Relaxed structures: Im-3m Cs(111) on P63/mmc Zr(0001)

1 cell of Cs(111) on 7 of Zr(0001), with [1-10] along [5-4-10]; the film is strained by −1.7% and −1.7% in the plane and +1.8% along its normal. The learned potential PET-MAD placed the film on the substrate, for up to three pairs of terminations. DFT then relaxed up to 6 Å on each side of the interface, with the rest of the substrate held and the rest of the film rigid, and the same atoms of each slab alone.

The interface (Cs7Zr35), relaxed in r2SCAN+rVV10:
42
Lattice="-1.6182 8.4082 0 -6.4726 -5.6055 0 0 0 38.4" pbc="T T F"
Zr -6.484 -1.869 7.653
Zr -3.248 -1.869 7.653
Zr -4.866 0.934 7.653
Zr -1.63 0.934 7.653
Zr -6.484 3.737 7.653
Zr -3.248 3.737 7.653
Zr -1.63 6.539 7.653
Zr -6.472 -3.739 10.08
Zr -4.854 -0.936 10.08
Zr -1.617 -0.936 10.08
Zr -6.472 1.866 10.08
Zr -3.236 1.866 10.08
Zr -4.854 4.669 10.08
Zr -1.617 4.669 10.08
Zr -6.473 -1.868 12.688
Zr -3.236 -1.868 12.688
Zr -4.854 0.934 12.688
Zr -1.618 0.934 12.688
Zr -6.473 3.737 12.688
Zr -3.236 3.737 12.688
Zr -1.618 6.54 12.688
Zr -6.463 -3.748 15.31
Zr -4.875 -0.916 15.309
Zr -1.654 -0.906 15.278
Zr -6.445 1.903 15.283
Zr -3.241 1.882 15.318
Zr -1.631 4.649 15.27
Zr -4.856 4.699 15.31
Zr -1.599 6.507 17.639
Zr -6.487 -1.9 17.746
Zr -3.221 -1.881 17.757
Zr -4.857 0.896 17.767
Zr -1.592 0.897 17.762
Zr -6.446 3.701 17.773
Zr -3.227 3.734 17.762
Cs -1.692 6.39 21.25
Cs -4.842 -2.716 21.437
Cs -3.24 1.844 21.477
Cs -7.321 2.614 25.392
Cs -4.075 -1.116 27.272
Cs -2.464 3.551 29.011
Cs -7.315 2.631 30.754

The strained slab of Im-3m Cs(111) alone (Cs7), relaxed in r2SCAN+rVV10:
7
Lattice="-1.6182 8.4082 0 -6.4726 -5.6055 0 0 0 24" pbc="T T F"
Cs -7.329 2.602 6.657
Cs -4.1 -1.146 8.376
Cs -2.482 3.519 10.105
Cs -7.336 2.574 11.981
Cs -4.09 -1.156 13.862
Cs -2.479 3.511 15.601
Cs -7.329 2.591 17.343
